Relaxed point defects in AsBrTe10Mg12 (P-42m)

Each is one defect in a periodic cell, named by the atoms that it adds and removes. Nearby atoms may have rearranged, and its site needn't be the most stable one. Unless it was free, the lattice is the bulk crystal's, which may come from another functional.

Mg in place of one Te atom (As4Br4Mg49Te39, charge -4), loosely relaxed in r2SCAN+rVV10:
96
Lattice="12.7685 0 0 0 12.7685 0 0 0 19.1631" pbc="T T T"
As 0.061 0.056 0.257
Mg 0.488 4.773 1.385
Mg 7.837 1.401 1.478
Mg 4.939 4.997 1.461
Mg 7.775 7.859 1.493
Mg 1.696 7.984 1.529
Mg 11.31 11.312 1.516
Mg 4.89 11.422 1.5
Mg 0.787 1.75 2.236
Mg 11.067 3.772 2.633
Te 9.536 6.383 2.977
Te 3.127 0.049 3.084
Te 6.359 3.172 3.082
Te 0.007 9.524 3.127
Te 6.268 9.574 3.085
Te 3.159 6.272 3.158
Te 9.474 12.604 3.153
Mg 0.938 4.178 4.181
Mg 11.452 1.558 4.437
Mg 8.041 4.755 4.647
Mg 4.715 1.595 4.703
Mg 11.201 7.799 4.65
Mg 4.753 7.887 4.679
Mg 7.91 11.053 4.743
Mg 1.603 11.183 4.696
Te 3.036 3.217 6.22
Te 9.61 3.071 6.274
Te 0.049 6.218 6.259
Te 6.38 6.304 6.333
Te 3.171 9.509 6.344
Te 9.584 9.454 6.326
Te 12.722 12.649 6.415
Te 6.353 12.75 6.356
Mg 1.589 1.565 7.874
Mg 7.992 1.589 7.927
Mg 4.687 4.703 7.86
Mg 11.156 4.726 7.85
Mg 1.526 7.872 7.892
Mg 7.968 7.899 7.936
Mg 4.751 11.14 7.926
Mg 11.127 11.066 7.983
Te 6.343 3.168 9.56
Te 12.753 3.157 9.551
Te 9.6 6.322 9.558
Te 3.185 6.351 9.58
Te 6.381 9.549 9.554
Te 12.765 9.493 9.616
Te 9.554 12.73 9.603
Te 3.179 12.755 9.572
Mg 4.777 1.568 11.205
Mg 11.179 1.58 11.198
Mg 8.012 4.718 11.168
Mg 1.555 4.761 11.182
Mg 11.159 7.912 11.233
Mg 4.786 7.96 11.183
Mg 7.954 11.134 11.218
Mg 1.564 11.173 11.189
Te 3.13 3.14 12.81
Te 9.603 3.171 12.848
Te 6.464 6.392 12.756
Te 3.2 9.595 12.791
Te 9.574 9.552 12.837
Te 6.391 12.761 12.84
Te 12.762 12.764 12.833
Te 12.752 6.331 12.872
Mg 4.836 4.753 14.304
Mg 1.555 8.039 14.443
Mg 8.09 1.487 14.534
Mg 8.008 7.955 14.511
Mg 4.766 11.19 14.488
Mg 11.089 11.238 14.506
Mg 1.527 1.602 14.558
Mg 11.205 4.714 14.585
Te 3.355 6.486 15.844
Te 6.383 3.181 15.94
Te 3.174 0.005 16.123
Te 6.429 9.625 16.068
Te 12.756 9.653 16.052
Te 9.741 0.108 16.202
Te 0.012 3.178 16.249
Te 9.603 6.378 16.161
Mg 1.697 5.006 17.501
Mg 7.911 11.436 17.644
Mg 4.965 1.52 17.702
Mg 7.711 4.931 17.688
Mg 4.89 7.929 17.692
Mg 11.38 7.879 17.76
Mg 1.335 11.426 17.808
Br 3.497 3.425 18.897
As 0.512 6.728 18.898
Mg 11.85 2.386 18.981
Br 9.08 3.099 18.967
As 6.335 6.477 19.123
Br 9.589 9.549 19.139
Br 3.305 9.709 19.141
As 6.369 12.758 19.136

Mg in place of one Te atom (As4Br4Mg49Te39, charge +3, atomic moments summing to 0.3 μB), relaxed in r2SCAN+rVV10:
96
Lattice="12.7685 0 0 0 12.7685 0 0 0 19.1631" pbc="T T T"
Br 9.516 3.167 0.005
As 6.424 6.421 0.024
As 5.909 0.111 0.052
As 0.012 6.3 0.054
Br 3.113 9.552 0.066
As 0.244 0.145 0.154
Mg 2.921 0.729 0.252
Mg 10.912 5.113 1.154
Mg 11.3 11.233 1.253
Mg 4.985 4.952 1.445
Mg 7.604 1.428 1.474
Mg 1.369 7.802 1.542
Mg 7.871 7.867 1.472
Mg 4.823 11.122 1.552
Mg 0.41 0.938 2.608
Te 9.576 0.016 2.87
Te 3.216 6.4 3.047
Te 12.735 9.656 3.039
Te 3.1 0.079 3.091
Te 6.358 3.233 3.111
Te 9.565 6.388 3.132
Te 6.432 9.593 3.104
Mg 4.804 1.647 4.747
Mg 4.828 7.988 4.724
Mg 11.16 8.056 4.7
Mg 8.025 11.238 4.692
Mg 10.999 1.535 4.768
Mg 7.933 4.818 4.761
Mg 1.608 11.077 4.785
Mg 1.926 5.162 5.09
Te 6.394 0.026 6.307
Te 12.762 0.015 6.272
Te 9.571 3.236 6.336
Te 9.562 9.619 6.314
Te 3.192 3.17 6.393
Te 6.359 6.394 6.38
Te 12.705 6.458 6.369
Te 3.218 9.547 6.36
Mg 1.557 1.587 8.01
Mg 7.964 1.617 7.988
Mg 11.152 4.812 8.031
Mg 1.565 8.03 8.045
Mg 7.967 8.027 7.979
Mg 4.796 11.21 7.974
Mg 11.144 11.191 7.971
Mg 4.795 4.801 8.055
Te 3.179 0.009 9.598
Te 9.563 0.017 9.586
Te 6.386 3.195 9.631
Te 12.764 3.207 9.593
Te 3.171 6.414 9.62
Te 9.557 6.435 9.602
Te 6.377 9.625 9.589
Te 12.738 9.64 9.613
Mg 4.781 1.599 11.246
Mg 11.177 1.597 11.206
Mg 1.571 4.812 11.238
Mg 7.961 4.839 11.234
Mg 11.144 8.035 11.241
Mg 4.764 8.061 11.217
Mg 7.945 11.217 11.236
Mg 1.553 11.227 11.252
Te 9.601 3.22 12.8
Te 12.755 6.433 12.848
Te 6.371 6.474 12.83
Te 6.37 0.027 12.921
Te 3.151 3.184 12.858
Te 3.165 9.649 12.872
Te 9.548 9.64 12.871
Te 12.695 12.767 12.913
Mg 8.108 1.581 14.429
Mg 11.142 4.83 14.433
Mg 4.729 4.875 14.37
Mg 1.522 1.628 14.464
Mg 1.58 8.029 14.452
Mg 7.957 8.052 14.476
Mg 4.737 11.212 14.515
Mg 11.063 11.218 14.554
Te 6.513 3.335 15.884
Te 12.706 3.213 16.095
Te 3.162 6.42 16.087
Te 9.582 6.443 16.085
Te 6.326 9.616 16.139
Te 12.704 9.583 16.128
Te 3.094 0.058 16.235
Te 9.524 0.029 16.326
Mg 5.094 1.642 17.358
Mg 1.426 4.938 17.633
Mg 7.799 5.029 17.624
Mg 4.954 7.782 17.674
Mg 11.348 7.773 17.714
Mg 11.398 1.491 17.776
Mg 1.393 11.171 17.751
Mg 7.535 11.461 17.755
Br 3.35 3.309 18.977
Br 9.561 9.613 19.155

Mg in place of one Te atom (As4Br4Mg49Te39, charge +1, atomic moments summing to 0.2 μB), relaxed in r2SCAN+rVV10:
96
Lattice="12.7685 0 0 0 12.7685 0 0 0 19.1631" pbc="T T T"
As 12.746 6.394 0.039
As 5.996 0.095 0.097
As 6.372 6.444 0.063
Br 3.149 9.593 0.108
Br 9.555 9.698 0.085
As 0.257 0.228 0.188
Mg 2.927 0.722 0.308
Mg 11.509 4.68 1.443
Mg 7.708 1.492 1.464
Mg 4.939 4.996 1.531
Mg 1.442 7.759 1.539
Mg 7.915 7.809 1.509
Mg 11.423 11.404 1.496
Mg 4.869 11.225 1.711
Mg 0.276 2.054 2.143
Te 9.684 0.203 3.02
Te 9.688 6.24 2.999
Te 3.042 0.17 3.082
Te 6.36 3.227 3.121
Te 12.752 9.574 3.065
Te 3.023 6.163 3.16
Te 6.433 9.53 3.163
Mg 1.249 4.321 4.582
Mg 4.788 1.63 4.749
Mg 8.005 4.823 4.703
Mg 4.686 7.872 4.691
Mg 11.167 7.903 4.674
Mg 1.511 11.197 4.719
Mg 8.096 11.255 4.67
Mg 11.376 1.866 4.765
Te 0.005 6.269 6.247
Te 3.129 3.17 6.334
Te 6.361 6.38 6.327
Te 3.157 9.586 6.274
Te 9.595 9.557 6.28
Te 6.406 12.762 6.3
Te 12.72 0.011 6.372
Te 9.565 3.228 6.357
Mg 4.74 4.789 7.944
Mg 1.564 7.933 7.881
Mg 7.951 8.013 7.932
Mg 4.768 11.176 7.92
Mg 1.591 1.572 7.998
Mg 7.97 1.598 7.961
Mg 11.151 4.834 7.988
Mg 11.135 11.148 7.972
Te 9.555 -0.001 9.597
Te 6.359 3.2 9.577
Te 12.76 3.207 9.588
Te 3.167 6.407 9.582
Te 9.545 6.438 9.595
Te 6.364 9.611 9.573
Te 12.767 9.55 9.559
Te 3.196 12.751 9.612
Mg 4.784 1.608 11.231
Mg 11.175 1.604 11.202
Mg 1.559 4.821 11.218
Mg 7.946 4.817 11.198
Mg 4.745 8.042 11.2
Mg 11.142 8.029 11.232
Mg 1.545 11.176 11.214
Mg 7.93 11.205 11.236
Te 9.594 3.229 12.81
Te 6.368 6.459 12.816
Te 6.371 0.038 12.922
Te 3.15 3.194 12.853
Te 12.749 6.438 12.864
Te 3.163 9.636 12.882
Te 9.544 9.633 12.88
Te 12.713 12.758 12.888
Mg 4.73 4.877 14.393
Mg 1.528 1.627 14.48
Mg 8.097 1.598 14.469
Mg 11.123 4.853 14.474
Mg 1.565 8.035 14.495
Mg 7.944 8.033 14.495
Mg 4.742 11.217 14.531
Mg 11.072 11.233 14.559
Te 6.502 3.353 15.925
Te 12.716 3.234 16.097
Te 3.181 6.439 16.1
Te 9.546 6.449 16.131
Te 3.111 0.058 16.248
Te 6.344 9.632 16.156
Te 12.685 9.598 16.155
Te 9.547 0.043 16.321
Mg 5.133 1.618 17.422
Mg 1.395 5.005 17.668
Mg 4.921 7.85 17.739
Mg 11.374 1.567 17.843
Mg 7.816 5.002 17.75
Mg 11.251 7.852 17.802
Mg 1.345 11.226 17.791
Mg 7.624 11.417 17.829
Br 3.357 3.295 18.971
Br 9.385 3.134 19.104

Mg in place of one Te atom (As4Br4Mg49Te39, charge -1, atomic moments summing to 0.3 μB), relaxed in r2SCAN+rVV10:
96
Lattice="12.7685 0 0 0 12.7685 0 0 0 19.1631" pbc="T T T"
As 6.328 6.512 0.016
Br 9.627 9.69 0.049
As 6.375 12.748 0.014
Br 3.197 9.624 0.058
As 0.167 0.297 0.329
Mg 11.314 4.808 1.157
Mg 7.783 1.496 1.455
Mg 4.916 5.017 1.476
Mg 1.475 7.81 1.544
Mg 7.893 7.83 1.481
Mg 5.023 11.223 1.48
Mg 11.417 11.415 1.569
Mg 1.987 1.74 1.729
Mg 11.95 2.227 2.031
Te 9.649 6.299 2.971
Te 9.672 0.19 3.129
Te 6.328 3.205 3.085
Te 3.03 6.171 3.132
Te 6.434 9.509 3.143
Te 0.005 9.578 3.123
Te 3.357 12.609 3.186
Mg 1.231 3.854 4.094
Mg 8.006 4.793 4.64
Mg 4.695 7.847 4.647
Mg 11.225 7.831 4.679
Mg 8.079 11.174 4.69
Mg 4.839 1.563 4.782
Mg 1.595 11.157 4.765
Mg 11.439 1.85 4.914
Te 0.084 6.09 6.094
Te 3.12 3.151 6.25
Te 6.376 6.35 6.309
Te 3.183 9.491 6.331
Te 9.638 9.5 6.295
Te 9.509 3.216 6.387
Te 0.015 12.71 6.446
Te 6.456 12.709 6.365
Mg 1.528 7.78 7.794
Mg 4.73 4.733 7.88
Mg 11.184 4.834 7.901
Mg 7.968 7.966 7.924
Mg 4.781 11.124 7.931
Mg 1.641 1.591 7.983
Mg 7.983 1.574 8.006
Mg 11.165 11.094 7.997
Te 0.043 9.462 9.531
Te 6.356 3.194 9.581
Te 12.754 3.21 9.565
Te 3.176 6.354 9.554
Te 9.586 6.403 9.584
Te 6.395 9.571 9.586
Te 3.232 12.741 9.6
Te 9.594 12.743 9.617
Mg 4.798 1.595 11.242
Mg 11.184 1.62 11.212
Mg 1.541 4.822 11.205
Mg 7.976 4.794 11.189
Mg 4.753 7.983 11.176
Mg 11.167 8.002 11.233
Mg 1.584 11.131 11.162
Mg 7.965 11.18 11.243
Te 0.019 0.001 12.808
Te 3.127 3.191 12.808
Te 9.594 3.228 12.845
Te 6.381 6.417 12.806
Te 3.198 9.601 12.844
Te 6.418 0.036 12.899
Te 0.003 6.444 12.896
Te 9.613 9.639 12.885
Mg 4.703 4.842 14.382
Mg 1.571 1.606 14.493
Mg 8.063 1.623 14.542
Mg 11.158 4.839 14.51
Mg 7.974 8.022 14.452
Mg 1.57 8.092 14.534
Mg 4.768 11.216 14.493
Mg 11.177 11.286 14.535
Te 6.299 3.235 15.963
Te 0.008 3.243 16.121
Te 3.194 6.457 16.079
Te 9.553 6.455 16.12
Te 6.417 9.649 16.094
Te 3.162 0.027 16.152
Te 0.033 9.754 16.2
Te 9.726 0.156 16.26
Mg 7.62 5.049 17.595
Mg 4.998 1.475 17.68
Mg 1.42 5.035 17.709
Mg 4.901 7.944 17.704
Mg 11.304 7.961 17.712
Mg 7.9 11.393 17.706
Mg 1.45 11.479 17.923
Mg 11.366 1.793 18.055
Br 9.027 3.212 18.889
Br 3.375 3.283 19.041
As 0.004 6.53 19.142

Mg in place of one Te atom (As4Br4Mg49Te39, charge -3, atomic moments summing to 0.2 μB), relaxed in r2SCAN+rVV10:
96
Lattice="12.7685 0 0 0 12.7685 0 0 0 19.1631" pbc="T T T"
Br 9.605 9.534 0.01
As 0.018 0.082 0.279
Mg 0.669 4.645 1.329
Mg 7.795 1.385 1.477
Mg 4.922 4.985 1.453
Mg 7.85 7.806 1.487
Mg 1.679 7.992 1.499
Mg 11.279 11.318 1.538
Mg 4.889 11.383 1.516
Mg 0.811 1.757 2.192
Mg 11.086 3.72 2.488
Te 9.621 6.286 2.97
Te 3.118 0.043 3.084
Te 6.345 3.177 3.078
Te 3.12 6.264 3.144
Te 6.306 9.523 3.074
Te 12.767 9.528 3.115
Te 9.463 12.642 3.168
Mg 1.102 4.112 4.223
Mg 11.334 1.648 4.503
Mg 4.73 1.573 4.703
Mg 8.022 4.756 4.653
Mg 11.203 7.805 4.657
Mg 4.739 7.881 4.676
Mg 7.913 11.042 4.741
Mg 1.597 11.173 4.698
Te 0.054 6.163 6.206
Te 9.553 3.092 6.317
Te 3.08 3.193 6.251
Te 6.374 6.313 6.328
Te 3.157 9.498 6.332
Te 9.593 9.45 6.319
Te 6.346 12.72 6.35
Te 12.717 12.707 6.363
Mg 1.585 1.566 7.897
Mg 7.957 1.557 7.948
Mg 4.707 4.716 7.887
Mg 11.16 4.727 7.861
Mg 1.522 7.833 7.859
Mg 7.968 7.905 7.942
Mg 4.739 11.12 7.932
Mg 11.137 11.097 7.947
Te 6.341 3.163 9.577
Te 12.753 3.164 9.564
Te 3.173 6.35 9.579
Te 9.606 6.331 9.557
Te 6.381 9.547 9.561
Te 12.765 9.491 9.561
Te 3.177 12.749 9.572
Te 9.56 12.726 9.598
Mg 4.768 1.561 11.222
Mg 11.174 1.577 11.206
Mg 8.018 4.723 11.17
Mg 1.547 4.774 11.204
Mg 11.16 7.937 11.221
Mg 4.772 7.965 11.188
Mg 7.957 11.136 11.224
Mg 1.551 11.163 11.171
Te 3.125 3.149 12.822
Te 6.461 6.396 12.753
Te 3.194 9.614 12.792
Te 9.589 9.568 12.846
Te 12.755 12.75 12.837
Te 9.605 3.176 12.855
Te 12.749 6.369 12.886
Te 6.398 12.766 12.851
Mg 4.835 4.763 14.309
Mg 8.092 1.5 14.545
Mg 1.523 1.596 14.547
Mg 8.006 7.966 14.499
Mg 1.55 8.084 14.457
Mg 4.766 11.196 14.492
Mg 11.089 11.245 14.537
Mg 11.186 4.748 14.573
Te 3.384 6.544 15.833
Te 6.376 3.188 15.954
Te 3.169 0.019 16.128
Te 6.439 9.636 16.072
Te 12.76 9.673 16.114
Te 9.746 0.131 16.229
Te 0.024 3.215 16.228
Te 9.59 6.39 16.169
Mg 1.702 5.082 17.429
Mg 7.902 11.451 17.642
Mg 4.958 1.523 17.707
Mg 7.706 4.937 17.686
Mg 4.926 7.943 17.707
Mg 11.377 7.864 17.77
Mg 1.342 11.485 17.828
Mg 11.806 2.369 18.873
Br 3.461 3.46 18.877
Br 9.084 3.097 18.996
As 0.457 6.657 18.952
As 6.343 6.468 19.147
As 6.338 12.74 19.143
Br 3.285 9.705 19.156

Mg in place of one As atom (As3Br4Mg49Te40, charge +1), relaxed in r2SCAN+rVV10:
96
Lattice="12.7685 0 0 0 12.7685 0 0 0 19.1631" pbc="T T T"
As 6.347 6.408 0.005
Br 3.124 9.366 0.041
Br 9.424 3.52 0.249
Mg 11.644 11.164 1.039
Mg 1.082 1.702 1.185
Mg 7.893 1.381 1.435
Mg 1.47 7.556 1.443
Mg 7.751 7.916 1.428
Mg 4.879 11.401 1.446
Mg 4.997 4.883 1.464
Mg 11.255 5.255 1.947
Te 2.885 0.097 2.761
Te 9.854 12.659 2.764
Te 0.025 9.424 2.924
Te 6.31 9.655 3.045
Te 6.402 3.095 3.052
Te 3.239 6.277 3.104
Te 12.705 3.284 3.213
Te 9.373 6.604 3.275
Mg 4.636 1.529 4.537
Mg 8.091 11.223 4.516
Mg 1.561 11.136 4.554
Mg 11.144 1.511 4.676
Mg 4.788 7.988 4.691
Mg 7.899 4.726 4.753
Mg 1.63 4.793 4.819
Mg 11.167 8.094 4.79
Te 6.36 12.749 6.137
Te 3.208 3.111 6.331
Te 9.553 3.118 6.3
Te 12.741 6.407 6.349
Te 3.155 9.597 6.257
Te 9.528 9.672 6.339
Te 0.007 12.698 6.28
Te 6.333 6.372 6.354
Mg 1.603 1.512 7.944
Mg 7.903 1.53 7.893
Mg 11.159 4.732 7.936
Mg 7.97 7.979 7.942
Mg 4.825 11.16 7.867
Mg 4.77 4.739 7.98
Mg 1.602 7.997 7.953
Mg 11.158 11.196 7.986
Te 6.368 3.124 9.585
Te 12.758 3.112 9.555
Te 9.563 6.349 9.554
Te 3.171 6.361 9.585
Te 6.374 9.578 9.573
Te 12.762 9.575 9.581
Te 3.248 12.725 9.572
Te 9.5 12.746 9.591
Mg 11.161 1.523 11.2
Mg 1.603 4.694 11.184
Mg 7.989 4.722 11.184
Mg 4.784 7.966 11.197
Mg 11.153 7.961 11.179
Mg 1.616 11.151 11.189
Mg 4.844 1.509 11.266
Mg 7.928 11.156 11.272
Te 9.558 3.098 12.839
Te 6.385 6.333 12.794
Te 12.764 6.33 12.766
Te 3.218 9.595 12.849
Te 3.184 3.087 12.865
Te 9.574 9.548 12.854
Te 12.743 12.676 12.855
Te 6.402 12.738 13.023
Mg 4.854 4.68 14.417
Mg 11.153 4.748 14.37
Mg 1.606 7.925 14.356
Mg 7.943 7.95 14.433
Mg 1.615 1.448 14.467
Mg 11.175 11.078 14.543
Mg 8.138 1.506 14.634
Mg 4.686 11.182 14.613
Te 0.019 3.164 16.016
Te 9.511 6.268 16.028
Te 3.296 6.412 15.971
Te 6.389 3.095 16.121
Te 12.757 9.361 16.104
Te 6.422 9.595 16.102
Te 9.873 0.006 16.369
Te 2.939 12.636 16.381
Mg 1.687 4.897 17.529
Mg 4.899 1.385 17.727
Mg 7.748 4.935 17.71
Mg 11.26 7.621 17.657
Mg 4.96 7.845 17.671
Mg 7.931 11.279 17.722
Mg 12.191 0.67 17.97
Mg 1.254 10.939 18.019
Mg 11.977 3.483 18.718
Br 3.273 3.261 19.086
As 12.71 6.043 19.122
Br 9.619 9.408 19.094
As 6.419 12.724 19.132

Mg in place of one As atom (As3Br4Mg49Te40, charge +3), relaxed in r2SCAN+rVV10:
96
Lattice="12.7685 0 0 0 12.7685 0 0 0 19.1631" pbc="T T T"
As 6.422 -0.001 0.029
Br 3.359 3.356 0.003
As 12.766 6.413 0.033
Br 9.558 3.21 0.079
Br 3.222 9.548 0.073
Mg 5.092 5.102 1.355
Mg 7.816 1.459 1.51
Mg 11.376 4.967 1.53
Mg 1.444 7.826 1.508
Mg 4.984 11.383 1.534
Mg 7.836 7.835 1.572
Mg 12.05 12.107 1.628
Mg 2.867 2.857 2.587
Te 3.037 0.067 2.911
Te 0.068 3.015 2.902
Te 0.022 9.737 2.942
Te 9.701 0.043 2.975
Te 6.179 3.143 3.054
Te 3.131 6.19 3.051
Te 9.57 6.34 3.107
Te 6.339 9.566 3.109
Mg 11.15 8.099 4.608
Mg 8.082 11.147 4.624
Mg 7.889 4.752 4.706
Mg 4.737 7.896 4.707
Mg 1.602 11.192 4.744
Mg 4.776 1.346 4.777
Mg 11.182 1.615 4.759
Mg 1.341 4.772 4.768
Te 3.129 3.134 6.169
Te 9.545 3.205 6.301
Te 6.341 6.352 6.33
Te 12.677 6.485 6.293
Te 3.189 9.555 6.294
Te 9.565 9.564 6.311
Te 6.481 12.681 6.308
Te 12.745 12.749 6.343
Mg 1.58 1.585 7.943
Mg 4.729 4.73 7.908
Mg 11.127 4.826 7.937
Mg 7.958 7.96 7.945
Mg 4.811 11.13 7.938
Mg 7.984 1.595 7.963
Mg 1.59 7.982 7.957
Mg 11.144 11.142 7.966
Te 12.758 3.218 9.527
Te 3.209 12.763 9.531
Te 6.338 3.163 9.554
Te 3.162 6.339 9.552
Te 9.546 6.378 9.592
Te 12.746 9.55 9.581
Te 6.375 9.551 9.587
Te 9.559 12.752 9.579
Mg 11.184 1.587 11.137
Mg 1.584 11.178 11.134
Mg 4.76 1.582 11.207
Mg 1.581 4.762 11.207
Mg 7.951 4.753 11.185
Mg 4.756 7.949 11.18
Mg 11.167 7.944 11.21
Mg 7.951 11.167 11.2
Te 0.028 0.024 12.808
Te 9.584 3.134 12.815
Te 6.342 6.342 12.814
Te 3.136 9.58 12.811
Te 9.57 9.57 12.832
Te 3.152 3.153 12.872
Te 12.736 6.326 12.876
Te 6.338 12.742 12.866
Mg 11.182 11.197 14.327
Mg 7.906 1.638 14.39
Mg 1.645 7.896 14.384
Mg 7.951 7.947 14.386
Mg 1.57 1.574 14.501
Mg 11.196 4.652 14.477
Mg 4.765 4.762 14.453
Mg 4.673 11.191 14.455
Te 9.562 6.309 15.978
Te 6.313 9.56 15.976
Te 6.369 3.161 16.11
Te 3.163 6.365 16.114
Te 3.123 0.009 16.236
Te 12.721 9.597 16.175
Te 9.604 12.735 16.181
Te 0.005 3.097 16.262
Mg 7.831 4.946 17.63
Mg 4.961 7.821 17.626
Mg 11.229 7.644 17.668
Mg 7.652 11.238 17.656
Mg 4.964 1.445 17.761
Mg 1.442 4.957 17.76
Mg 1.67 11.102 17.799
Mg 11.156 1.606 17.876
Mg 11.241 11.24 17.95
Br 9.516 9.516 18.914
As 6.523 6.512 19.084

Mg in place of one As atom (As3Br4Mg49Te40, charge +5), relaxed in r2SCAN+rVV10:
96
Lattice="12.7685 0 0 0 12.7685 0 0 0 19.1631" pbc="T T T"
As 6.381 0.001 0.03
Br 9.486 3.281 0.04
As 0.002 6.383 0.033
Br 3.273 9.495 0.037
Br 3.256 3.252 0.069
Br 9.517 9.515 0.068
Mg 4.968 4.96 1.263
Mg 7.808 7.804 1.259
Mg 7.821 1.457 1.427
Mg 11.313 4.944 1.429
Mg 1.465 7.813 1.431
Mg 4.953 11.306 1.43
Mg 2.893 2.881 2.721
Mg 9.894 9.887 2.709
Te 9.772 0.009 2.958
Te 12.763 2.996 2.958
Te 6.213 3.129 3.026
Te 3.137 6.208 3.027
Te 9.633 6.547 3.02
Te 6.556 9.631 3.022
Te 0.012 9.766 2.958
Te 3 12.754 2.958
Mg 0.001 12.764 3.142
Mg 7.884 4.881 4.564
Mg 4.888 7.88 4.563
Mg 4.826 1.363 4.766
Mg 1.377 4.817 4.766
Mg 11.396 7.934 4.759
Mg 7.949 11.386 4.762
Mg 10.996 1.778 4.899
Mg 1.777 10.991 4.904
Te 3.162 3.151 6.072
Te 9.615 9.602 6.068
Te 12.767 12.766 6.142
Te 9.405 3.359 6.316
Te 6.386 6.381 6.259
Te 3.364 9.401 6.315
Te 0 6.377 6.451
Te 6.389 12.758 6.453
Mg 4.773 4.772 7.849
Mg 7.994 7.994 7.847
Mg 1.608 1.615 7.857
Mg 11.152 11.153 7.855
Mg 7.962 1.682 8.04
Mg 11.081 4.803 8.041
Mg 1.683 7.96 8.038
Mg 4.803 11.079 8.041
Te 9.613 -0.001 9.464
Te 12.765 3.156 9.467
Te -0.001 9.613 9.46
Te 3.152 12.767 9.458
Te 6.318 3.249 9.557
Te 3.249 6.318 9.557
Te 9.517 6.45 9.557
Te 6.449 9.516 9.557
Mg 4.726 1.603 11.127
Mg 11.174 1.592 11.14
Mg 1.595 4.74 11.133
Mg 11.163 8.04 11.129
Mg 1.587 11.179 11.134
Mg 8.029 11.17 11.132
Mg 7.943 4.824 11.2
Mg 4.819 7.948 11.2
Te 6.373 0.002 12.681
Te 12.765 6.396 12.684
Te 12.767 0.001 12.764
Te 3.154 3.162 12.803
Te 9.583 3.186 12.776
Te 3.179 9.588 12.773
Te 9.604 9.613 12.805
Te 6.381 6.386 12.863
Mg 7.947 1.549 14.316
Mg 11.22 4.82 14.318
Mg 1.544 7.965 14.323
Mg 4.804 11.224 14.321
Mg 1.555 1.567 14.381
Mg 4.755 4.761 14.396
Mg 8.006 8.012 14.397
Mg 11.2 11.213 14.38
Te 6.392 3.147 16.016
Te 3.135 6.393 16.011
Te 9.627 6.381 16.017
Te 6.369 9.628 16.01
Te 3.223 0.064 16.072
Te 0.046 3.23 16.071
Te 12.712 9.554 16.073
Te 9.535 12.72 16.068
Mg 10.623 2.141 17.135
Mg 2.11 10.667 17.162
Mg 7.751 5.023 17.479
Mg 4.996 7.765 17.476
Mg 5.004 1.455 17.689
Mg 1.446 5.005 17.683
Mg 11.328 7.763 17.685
Mg 7.753 11.325 17.678
As 6.373 6.395 19.034

Mg in place of one As atom (As3Br4Mg49Te40, charge -1), relaxed in r2SCAN+rVV10:
96
Lattice="12.7685 0 0 0 12.7685 0 0 0 19.1631" pbc="T T T"
As 6.294 6.294 0.006
Br 9.289 9.289 0.022
Br 9.395 3.369 0.097
Br 3.369 9.394 0.097
Mg 0.969 0.967 0.747
Mg 4.82 4.818 1.4
Mg 7.779 1.391 1.495
Mg 11.336 4.913 1.527
Mg 7.702 7.701 1.514
Mg 1.394 7.775 1.494
Mg 11.08 11.078 1.532
Mg 4.916 11.334 1.526
Te 2.982 0.027 2.881
Te 0.027 2.977 2.881
Te 6.294 3.134 3.083
Te 3.135 6.291 3.084
Te 9.54 6.337 3.119
Te 6.338 9.538 3.12
Te 12.735 9.495 3.165
Te 9.498 12.73 3.167
Mg 4.618 1.502 4.6
Mg 1.502 4.614 4.6
Mg 11.184 1.597 4.657
Mg 7.921 4.718 4.692
Mg 4.715 7.922 4.692
Mg 1.598 11.185 4.655
Mg 11.132 7.913 4.762
Mg 7.911 11.13 4.764
Te 0.008 0.007 6.322
Te 3.158 3.156 6.312
Te 9.566 3.164 6.318
Te 12.766 6.278 6.306
Te 6.36 6.362 6.327
Te 3.162 9.569 6.318
Te 6.278 12.765 6.309
Te 9.556 9.554 6.369
Mg 7.937 1.567 7.905
Mg 4.757 4.757 7.926
Mg 1.566 7.938 7.905
Mg 11.183 11.183 7.927
Mg 1.589 1.588 7.969
Mg 11.147 4.756 7.963
Mg 7.951 7.95 7.965
Mg 4.755 11.147 7.965
Te 9.585 0.018 9.545
Te 0.018 9.586 9.546
Te 3.206 0.01 9.606
Te 0.01 3.206 9.602
Te 6.391 3.196 9.561
Te 3.196 6.392 9.56
Te 9.582 6.389 9.594
Te 6.39 9.582 9.595
Mg 4.835 1.6 11.226
Mg 11.176 1.603 11.203
Mg 1.599 4.836 11.223
Mg 7.976 4.785 11.21
Mg 4.784 7.977 11.211
Mg 11.176 8.036 11.192
Mg 1.602 11.176 11.207
Mg 8.035 11.176 11.193
Te 0.005 0.006 12.823
Te 6.523 0.054 12.827
Te 3.228 3.23 12.806
Te 9.619 3.233 12.83
Te 6.41 6.41 12.835
Te 0.053 6.523 12.825
Te 3.232 9.619 12.833
Te 9.63 9.63 12.878
Mg 1.622 1.626 14.425
Mg 11.197 4.915 14.401
Mg 4.912 11.201 14.405
Mg 8.133 1.599 14.529
Mg 4.808 4.81 14.476
Mg 8.01 8.012 14.471
Mg 1.596 8.134 14.529
Mg 11.219 11.223 14.54
Te 3.325 0.059 15.942
Te 0.054 3.331 15.941
Te 6.469 3.219 16.055
Te 3.217 6.471 16.055
Te 9.63 6.458 16.096
Te 6.457 9.632 16.098
Te 9.793 0.119 16.29
Te 0.113 9.795 16.29
Mg 4.965 1.501 17.669
Mg 1.501 4.964 17.669
Mg 7.844 5.001 17.692
Mg 5.002 7.844 17.692
Mg 11.347 7.932 17.764
Mg 7.935 11.348 17.764
Mg 11.555 2.077 18.132
Mg 2.073 11.552 18.131
Mg 11.979 11.982 18.274
Br 3.243 3.243 18.999
As 12.742 6.344 19.146
As 6.346 12.742 19.146
